Relaxed structures from a DFT study of P on Si's site next to interstitial H in SiC (P63mc)

They can include metastable forms and reference structures, such as a clean host or a free molecule. Learned potentials proposed many of the starting structures, and made any amorphous part.

A periodic cell (C80HPSi79), relaxed in r2SCAN:
161
Lattice="-6.1558 10.6621 0 7.6947 -2.6655 -10.0771 -12.3115 -5.3311 0" pbc="T T T"
Si -7.676 -2.677 -10.06
Si -1.544 -2.67 -10.067
Si 1.535 -2.666 -10.075
Si -9.23 -0.003 -10.072
Si -0.002 -0.002 -10.075
Si -10.77 2.668 -10.067
Si -1.536 2.665 -10.076
Si 1.546 2.663 -10.073
Si 0.004 5.331 -10.074
C -6.199 -5.33 -8.219
C -3.052 -5.345 -8.217
C -7.608 -2.715 -8.154
C -1.559 -2.674 -8.181
C 1.533 -2.666 -8.187
C 4.617 -2.665 -8.189
C -4.643 -2.628 -8.219
C -9.222 -0.012 -8.185
C -6.16 0.011 -8.19
C -3.08 -0.001 -8.189
C -0.007 -0.002 -8.186
C 3.065 -0.002 -8.189
C -10.771 2.681 -8.182
C -7.693 2.665 -8.189
C -4.615 2.667 -8.188
C -1.533 2.666 -8.188
C 1.558 2.662 -8.185
C -6.151 5.332 -8.188
C -3.075 5.332 -8.188
C 0.005 5.333 -8.186
Si -0.013 -3.553 -7.557
Si -7.676 -0.907 -7.553
Si -4.629 -0.864 -7.561
Si -1.546 -0.898 -7.557
Si 1.529 -0.89 -7.556
Si 4.59 -0.892 -7.562
Si -9.235 1.779 -7.558
Si -6.159 1.782 -7.558
Si -3.076 1.778 -7.558
Si 0.007 1.774 -7.557
Si 3.105 1.769 -7.553
Si -7.69 4.44 -7.564
Si -4.616 4.445 -7.558
Si -1.535 4.444 -7.558
Si 1.545 4.44 -7.558
Si -3.082 7.108 -7.558
Si 0.008 7.115 -7.557
Si -4.612 -6.166 -7.542
P -5.989 -3.65 -7.5
Si -3.126 -3.586 -7.541
H -4.702 -4.394 -6.954
C -7.701 -6.219 -5.667
C -9.241 -3.556 -5.66
C -6.178 -3.541 -5.673
C -10.774 -0.888 -5.663
C -7.697 -0.883 -5.66
C -4.622 -0.883 -5.665
C -1.542 -0.886 -5.661
C 1.535 -0.889 -5.661
C -12.314 1.776 -5.662
C -9.235 1.778 -5.662
C -6.159 1.779 -5.663
C -3.08 1.779 -5.663
C -0.003 1.777 -5.663
C -7.696 4.444 -5.664
C -4.619 4.443 -5.664
C -1.541 4.443 -5.663
C -6.157 7.109 -5.66
C -3.08 7.109 -5.664
C -3.07 -3.545 -5.645
C -10.776 4.43 -5.647
Si -6.159 -5.346 -5.031
Si -7.719 -2.652 -5.039
Si -4.606 -2.655 -5.03
Si -1.533 -2.661 -5.031
Si -9.236 0.005 -5.04
Si -6.159 0.005 -5.035
Si -3.078 0.003 -5.039
Si -0.003 0 -5.039
Si 3.073 -0.001 -5.037
Si -10.774 2.659 -5.034
Si -7.697 2.668 -5.039
Si -4.619 2.667 -5.04
Si -1.541 2.666 -5.041
Si 1.534 2.666 -5.04
Si -9.234 5.331 -5.032
Si -6.157 5.332 -5.038
Si -3.08 5.332 -5.042
Si -0.002 5.331 -5.041
Si -4.618 7.995 -5.037
Si -1.541 7.995 -5.041
C -10.774 -2.666 -3.151
C -7.695 -2.666 -3.152
C -12.313 0 -3.151
C -9.235 0.001 -3.151
C -0.002 -0.002 -3.15
C -13.852 2.667 -3.153
C -4.62 2.665 -3.152
C -1.541 2.665 -3.152
C -3.079 5.331 -3.156
C -9.235 -5.332 -3.15
C -4.622 -2.665 -3.148
C -6.158 0.001 -3.148
C -3.08 0 -3.149
C -10.774 2.662 -3.144
C -7.697 2.665 -3.149
C -12.315 5.335 -3.149
C -9.232 5.33 -3.144
C -6.154 5.331 -3.146
C -7.692 7.998 -3.142
C -4.617 7.994 -3.146
Si -10.775 -4.445 -2.52
Si -7.698 -4.442 -2.517
Si -12.313 -1.778 -2.523
Si -9.235 -1.775 -2.52
Si -6.159 -1.775 -2.517
Si -3.076 -1.777 -2.517
Si -13.854 0.889 -2.526
Si -10.773 0.886 -2.518
Si -7.697 0.889 -2.516
Si -4.618 0.889 -2.518
Si -1.539 0.887 -2.52
Si -15.39 3.553 -2.518
Si -12.312 3.552 -2.519
Si -9.234 3.552 -2.516
Si -6.157 3.553 -2.518
Si -3.082 3.556 -2.526
Si -10.771 6.219 -2.517
Si -7.691 6.219 -2.514
Si -4.612 6.216 -2.512
Si -6.153 8.885 -2.512
C -10.773 -4.445 -0.63
C -12.314 -1.776 -0.626
C -9.231 -1.776 -0.63
C -6.155 -1.777 -0.623
C -13.855 0.893 -0.636
C -10.773 0.887 -0.622
C -7.699 0.887 -0.621
C -4.618 0.888 -0.623
C -1.538 0.887 -0.623
C -15.389 3.555 -0.624
C -12.312 3.555 -0.624
C -9.234 3.553 -0.622
C -6.158 3.552 -0.623
C -3.084 3.555 -0.635
C -13.85 6.22 -0.624
C -10.771 6.22 -0.623
C -7.689 6.219 -0.619
C -4.604 6.213 -0.61
C -9.232 8.884 -0.623
C -6.151 8.886 -0.617
Si -10.767 -2.67 -0.01
Si -7.695 -2.665 0.001
Si -12.322 0.01 -0.025
Si -3.079 -0.001 0
Si -13.853 2.668 -0.002
Si -10.774 2.665 0
Si -4.621 2.665 -0.002
Si -1.553 2.667 -0.026
Si -15.391 5.331 0
Si -12.311 5.332 0.001
Si -10.772 7.997 0.001
